Relaxed structures: GeH on InSe

In the stack, the two sheets are strained by up to about 3% to share a cell.

The stack (Ge14H14In14Se14), relaxed in r2SCAN+rVV10:
56
Lattice="10.5972 0 0 5.2986 9.1775 0 0 0 25.8855" pbc="T T F"
Se 6.056 0.874 6.998
Se 9.84 2.185 6.998
Se 3.028 3.496 6.998
Se 6.812 4.807 6.998
Se 10.597 6.118 6.998
Se 14.382 7.43 6.998
Se 7.569 8.741 6.998
In 0 0 8.277
In 3.785 1.312 8.277
In 7.569 2.623 8.277
In 11.354 3.933 8.277
In 4.542 5.244 8.277
In 8.326 6.556 8.276
In 12.111 7.867 8.276
In 10.596 0.002 11.063
In 3.784 1.313 11.06
In 7.571 2.623 11.061
In 11.355 3.93 11.06
In 4.542 5.245 11.062
In 8.323 6.556 11.059
In 12.114 7.868 11.059
Se 6.06 0.874 12.341
Se 9.838 2.185 12.346
Se 3.027 3.495 12.346
Se 6.81 4.81 12.344
Se 10.594 6.117 12.331
Se 14.383 7.426 12.344
Se 7.571 8.745 12.341
H 4.848 1.045 15.072
H 11.665 2.355 15.069
H 7.881 3.665 15.07
H 4.096 4.979 15.069
H 10.909 6.29 15.079
H 7.121 7.596 15.072
H 13.934 8.913 15.07
Ge 4.85 1.043 16.61
Ge 11.665 2.354 16.607
Ge 7.88 3.664 16.608
Ge 4.095 4.977 16.608
Ge 10.908 6.288 16.614
Ge 7.122 7.597 16.61
Ge 13.935 8.91 16.608
Ge 0.31 0.169 17.345
Ge 7.122 1.48 17.346
Ge 3.338 2.792 17.346
Ge 10.151 4.103 17.346
Ge 6.366 5.413 17.346
Ge 13.178 6.725 17.347
Ge 9.393 8.035 17.347
H 0.31 0.17 18.884
H 7.122 1.481 18.884
H 3.337 2.793 18.885
H 10.15 4.102 18.885
H 6.366 5.414 18.885
H 13.179 6.726 18.885
H 9.393 8.037 18.885
